Relaxed structures from a DFT study of the gas-phase protolysis AlCl3 + (CH3)3CNH2 → Al((CH3)3CNH)Cl2 + HCl

They can include metastable forms and fragments. Learned potentials proposed many of the starting structures.

A free molecule (4 C, 11 H and 1 N atoms, singlet), relaxed in ωB97X-D3(BJ):
16
pbc="F F F"
C 1.122 -1.003 -0.221
H 1.259 -1.232 -1.292
H 0.983 -1.954 0.316
H 2.044 -0.522 0.141
C -0.092 -0.092 -0.012
C 0.113 1.234 -0.765
H -0.76 1.894 -0.634
H 1.003 1.773 -0.4
H 0.245 1.053 -1.844
C -0.292 0.182 1.481
H -1.181 0.813 1.647
H 0.578 0.707 1.907
H -0.439 -0.763 2.027
N -1.28 -0.824 -0.49
H -1.194 -1.017 -1.483
H -2.11 -0.25 -0.378

A free molecule (1 Al, 4 C, 2 Cl, 10 H and 1 N atoms, singlet), relaxed in ωB97X-D3(BJ):
18
pbc="F F F"
Al 1.432 0.93 -1.954
C -0.706 -1.133 -0.645
H 0.118 -1.748 -1.04
H -1.217 -0.658 -1.497
H -1.423 -1.804 -0.149
C -0.188 -0.086 0.342
C 0.516 -0.784 1.515
H 0.917 -0.043 2.226
H -0.181 -1.438 2.065
H 1.355 -1.396 1.151
C -1.361 0.756 0.866
H -2.091 0.129 1.402
H -1.003 1.53 1.564
H -1.876 1.259 0.033
N 0.771 0.796 -0.339
H 1.132 1.494 0.301
Cl 2.815 2.467 -2.245
Cl 0.989 -0.27 -3.596

The reactants' complex (1 Al, 4 C, 3 Cl, 11 H and 1 N atoms, singlet), relaxed in ωB97X-D3(BJ):
20
pbc="F F F"
Al 0.819 -2.331 -0.526
Cl 0.709 -2.876 1.509
Cl -0.329 -3.549 -1.827
Cl 2.76 -1.874 -1.235
C 1.19 0.766 0.699
H 1.929 0.958 -0.093
H 1.524 -0.108 1.277
H 1.173 1.636 1.373
C -0.205 0.547 0.114
C -0.667 1.782 -0.664
H -1.653 1.615 -1.128
H -0.754 2.647 0.011
H 0.053 2.046 -1.456
C -1.217 0.188 1.202
H -2.219 0.023 0.771
H -1.294 1.016 1.921
H -0.915 -0.718 1.745
N -0.138 -0.613 -0.851
H 0.32 -0.291 -1.706
H -1.084 -0.866 -1.135
